Relaxed structures: R-3m KLaS2(10-14) on P42/mnm SnO2(101)

3 cells of KLaS2(10-14) on 4 of SnO2(101), with [12-3-1] along [010]; the film is strained by +1.7% and −4.8% in the plane and +1.0% along its normal. The learned potential PET-MAD placed the film on the substrate, for up to three pairs of terminations. DFT then relaxed up to 6 Å on each side of the interface, with the rest of the substrate held and the rest of the film rigid, and the same atoms of each slab alone.

The interface (18 K, 18 La, 112 O, 36 S and 56 Sn atoms), relaxed in r2SCAN+rVV10:
240
Lattice="-9.5039 0 0 -4.7519 -11.4633 0 0 0 50.4" pbc="T T F"
O -13.379 -10.475 7.432
O -8.627 -10.475 7.432
O -8.009 -7.612 7.431
O -3.257 -7.612 7.431
O -8.627 -4.743 7.432
O -3.876 -4.743 7.432
O -8.009 -1.88 7.431
O -3.257 -1.88 7.431
Sn -12.061 -9.236 8.305
Sn -7.309 -9.236 8.305
Sn -9.322 -6.371 8.305
Sn -4.57 -6.371 8.305
Sn -7.309 -3.505 8.305
Sn -2.557 -3.505 8.305
Sn -9.322 -0.64 8.305
Sn -4.57 -0.64 8.305
O -10.97 -10.95 9.003
O -6.218 -10.95 9.003
O -10.415 -8.085 9.005
O -5.663 -8.085 9.005
O -10.97 -5.218 9.003
O -6.218 -5.218 9.003
O -10.415 -2.353 9.005
O -5.663 -2.353 9.005
O -12.801 -9.436 10.186
O -8.049 -9.436 10.186
O -8.584 -6.572 10.187
O -3.832 -6.572 10.187
O -8.049 -3.705 10.186
O -3.297 -3.705 10.186
O -8.584 -0.84 10.187
O -3.832 -0.84 10.187
Sn -11.848 -11.106 10.912
Sn -7.097 -11.106 10.912
Sn -9.536 -8.242 10.912
Sn -4.784 -8.242 10.912
Sn -7.097 -5.375 10.912
Sn -2.345 -5.375 10.912
Sn -9.536 -2.51 10.912
Sn -4.784 -2.51 10.912
O -10.431 -9.895 11.733
O -5.679 -9.895 11.733
O -10.956 -7.03 11.731
O -6.204 -7.03 11.731
O -10.431 -4.164 11.733
O -5.679 -4.164 11.733
O -6.204 -1.299 11.731
O -1.452 -1.299 11.731
O -12.803 -11.231 12.76
O -8.052 -11.231 12.76
O -8.58 -8.365 12.76
O -3.828 -8.365 12.76
O -8.052 -5.5 12.76
O -3.3 -5.5 12.76
O -8.58 -2.634 12.76
O -3.828 -2.634 12.76
Sn -9.504 -10.027 13.572
Sn -4.752 -10.027 13.572
Sn -11.88 -7.161 13.572
Sn -7.128 -7.161 13.572
Sn -9.504 -4.295 13.572
Sn -4.752 -4.295 13.572
Sn -7.128 -1.43 13.572
Sn -2.376 -1.43 13.572
O -10.956 -8.823 14.384
O -6.204 -8.823 14.384
O -10.427 -5.957 14.384
O -5.675 -5.957 14.384
O -6.204 -3.091 14.384
O -1.452 -3.091 14.384
O -5.676 -0.226 14.384
O -0.924 -0.226 14.384
O -13.332 -10.157 15.417
O -8.58 -10.157 15.417
O -8.052 -7.292 15.417
O -3.299 -7.292 15.417
O -8.58 -4.426 15.417
O -3.828 -4.426 15.417
O -8.052 -1.56 15.417
O -3.299 -1.56 15.417
Sn -11.88 -8.953 16.229
Sn -7.128 -8.953 16.229
Sn -9.504 -6.087 16.229
Sn -4.752 -6.087 16.229
Sn -7.128 -3.222 16.229
Sn -2.376 -3.222 16.229
Sn -9.504 -0.356 16.229
Sn -4.752 -0.356 16.229
O -10.956 -10.615 17.041
O -6.204 -10.615 17.041
O -10.427 -7.749 17.041
O -5.675 -7.749 17.041
O -10.956 -4.883 17.041
O -6.204 -4.883 17.041
O -5.675 -2.017 17.041
O -0.923 -2.017 17.041
O -12.803 -9.084 18.074
O -8.052 -9.084 18.074
O -8.58 -6.218 18.074
O -3.828 -6.218 18.074
O -8.052 -3.352 18.074
O -3.3 -3.352 18.074
O -8.58 -0.486 18.074
O -3.828 -0.486 18.074
Sn -11.88 -10.745 18.886
Sn -7.128 -10.745 18.886
Sn -9.504 -7.879 18.886
Sn -4.752 -7.879 18.886
Sn -7.128 -5.014 18.886
Sn -2.376 -5.014 18.886
Sn -9.504 -2.148 18.886
Sn -4.752 -2.148 18.886
O -10.427 -9.541 19.698
O -5.675 -9.541 19.698
O -10.956 -6.675 19.698
O -6.204 -6.675 19.698
O -10.427 -3.809 19.698
O -5.676 -3.809 19.698
O -6.204 -0.944 19.698
O -1.452 -0.944 19.698
O -12.766 -10.87 20.727
O -8.068 -10.879 20.726
O -8.574 -8.018 20.729
O -3.817 -8.019 20.708
O -3.336 -5.157 20.746
O -8.045 -5.142 20.719
O -8.565 -2.239 20.728
O -3.842 -2.3 20.753
Sn -4.707 -9.681 21.496
Sn -7.121 -6.787 21.527
Sn -9.467 -3.91 21.501
Sn -2.418 -1.089 21.535
Sn -7.074 -1.039 21.534
Sn -9.515 -9.66 21.565
Sn -11.954 -6.816 21.583
Sn -4.727 -3.959 21.61
O -5.696 -11.325 22.24
O -6.14 -8.445 22.248
O -10.48 -5.572 22.218
O -1.437 -2.754 22.307
O -6.218 -2.744 22.273
O -10.335 -11.365 22.366
O -10.984 -8.452 22.387
O -5.737 -5.541 22.464
O -13.326 -9.875 23.349
O -8.107 -7.036 23.309
O -8.506 -9.826 23.403
O -8.592 -4.098 23.362
O -8.007 -1.165 23.401
O -3.424 -6.931 23.481
O -3.142 -1.218 23.479
O -3.832 -4.047 23.603
Sn -9.587 -5.874 23.965
Sn -6.95 -8.739 24.054
Sn -7.072 -2.831 24.1
Sn -0.133 -0.061 24.061
Sn -2.113 -2.951 24.217
Sn -11.915 -8.651 24.264
Sn -4.668 -0.046 24.281
Sn -5.015 -5.727 24.427
O -5.518 -1.767 24.885
O -10.846 -10.244 24.971
O -6.072 -10.247 25.036
O -10.537 -7.284 24.982
O -10.77 -4.624 25.023
O -0.714 -1.711 24.989
O -6.074 -7.321 25.058
O -6.455 -4.315 25.195
S -12.958 -8.681 26.531
S -3.635 -0.002 26.675
La -11.539 -6.106 26.916
S -4.735 -5.525 26.977
La -4.839 -2.65 27.023
K -8.252 -4.379 27.288
K -0.686 -0.519 27.346
La -10.783 -10.197 27.367
K -6.322 -8.341 27.401
S -2.006 -3.263 27.502
S -7.284 -1.347 27.476
S -9.223 -7.567 27.684
S -2.614 -6.261 29.993
S -4.377 -2.428 30.144
S -10.627 -10.092 30.306
K -5.587 -5.499 30.329
La -1.752 -3.541 30.304
La -9.559 -7.361 30.409
La -8.087 -11.248 30.49
K -4.002 -9.248 30.463
K -7.28 -1.634 30.5
S -6.936 -8.577 30.602
S -8.575 -4.621 30.566
S -0.725 -0.788 30.583
S -7.956 -11.158 33.31
S -9.54 -7.337 33.31
S -1.62 -3.516 33.31
K -10.893 -10.335 33.482
La -6.933 -8.425 33.482
K -2.973 -6.513 33.482
La -8.517 -4.604 33.482
K -4.557 -2.692 33.482
La -0.597 -0.783 33.482
S -4.323 -9.509 33.655
S -5.907 -5.688 33.655
S -7.491 -1.867 33.655
S -6.872 -8.343 36.4
S -8.456 -4.521 36.4
S -0.536 -0.7 36.4
K -8.226 -11.34 36.572
La -4.266 -9.431 36.572
K -9.81 -7.519 36.572
La -5.85 -5.61 36.572
K -1.89 -3.698 36.572
La -7.434 -1.789 36.572
S -11.159 -10.515 36.745
S -3.24 -6.694 36.745
S -4.824 -2.873 36.745
S -4.206 -9.369 39.487
S -5.789 -5.548 39.487
S -7.373 -1.727 39.487
K -7.125 -8.556 39.646
K -8.709 -4.735 39.646
K -0.789 -0.914 39.646
La -11.114 -10.477 39.662
La -3.194 -6.656 39.662
La -4.777 -2.835 39.662
S -10.059 -7.745 39.768
S -2.139 -3.923 39.768
S -3.723 -0.102 39.768
S -10.976 -10.392 42.536
S -3.056 -6.571 42.536
S -4.64 -2.75 42.536
La -9.913 -7.659 42.581
La -1.993 -3.838 42.581
La -3.577 -0.017 42.581
K -4.464 -9.614 42.768
S -7.422 -8.831 42.838
K -6.048 -5.793 42.768
S -9.006 -5.01 42.838
K -7.632 -1.972 42.768
S -1.086 -1.189 42.838

The strained slab of R-3m KLaS2(10-14) alone (18 K, 18 La and 36 S atoms), relaxed in r2SCAN+rVV10:
72
Lattice="-9.5039 0 0 -4.7519 -11.4633 0 0 0 28.8" pbc="T T F"
S -13.221 -9.087 6.582
K -6.674 -8.293 6.612
S -5.3 -5.266 6.577
K -8.258 -4.473 6.61
S -6.884 -1.445 6.578
K -0.338 -0.653 6.622
La -10.719 -10.257 6.838
La -2.799 -6.435 6.839
La -4.382 -2.614 6.838
S -8.079 -11.348 6.864
S -9.663 -7.528 6.862
S -1.742 -3.706 6.864
S -10.557 -10.158 9.647
S -2.638 -6.337 9.647
S -4.221 -2.516 9.646
La -7.922 -11.249 9.756
K -3.996 -9.356 9.787
La -9.506 -7.428 9.756
K -5.58 -5.534 9.784
La -1.586 -3.607 9.756
K -7.165 -1.716 9.784
S -6.915 -8.542 9.933
S -8.499 -4.721 9.933
S -0.579 -0.899 9.933
S -7.871 -11.214 12.681
S -9.455 -7.393 12.681
S -1.535 -3.572 12.681
K -10.809 -10.39 12.854
La -6.849 -8.481 12.853
K -2.889 -6.569 12.854
La -8.433 -4.66 12.853
K -4.473 -2.748 12.854
La -0.513 -0.839 12.853
S -4.239 -9.565 13.026
S -5.823 -5.744 13.026
S -7.407 -1.923 13.026
S -6.788 -8.399 15.771
S -8.372 -4.577 15.771
S -0.452 -0.756 15.771
K -8.141 -11.396 15.944
La -4.181 -9.487 15.943
K -9.725 -7.575 15.944
La -5.765 -5.666 15.943
K -1.805 -3.754 15.944
La -7.349 -1.845 15.943
S -11.075 -10.571 16.116
S -3.155 -6.75 16.116
S -4.739 -2.928 16.116
S -4.121 -9.425 18.858
S -5.705 -5.604 18.858
S -7.289 -1.783 18.858
La -11.029 -10.533 19.033
K -7.04 -8.612 19.017
La -3.109 -6.712 19.033
K -8.624 -4.791 19.017
La -4.693 -2.891 19.033
K -0.705 -0.97 19.017
S -9.975 -7.8 19.139
S -2.055 -3.979 19.139
S -3.638 -0.158 19.139
S -10.892 -10.448 21.907
S -2.972 -6.627 21.907
S -4.556 -2.806 21.907
La -9.829 -7.715 21.953
La -1.909 -3.894 21.953
La -3.493 -0.073 21.953
K -4.38 -9.67 22.14
K -5.964 -5.849 22.14
K -7.548 -2.028 22.14
S -7.338 -8.887 22.21
S -8.922 -5.066 22.21
S -1.002 -1.245 22.21
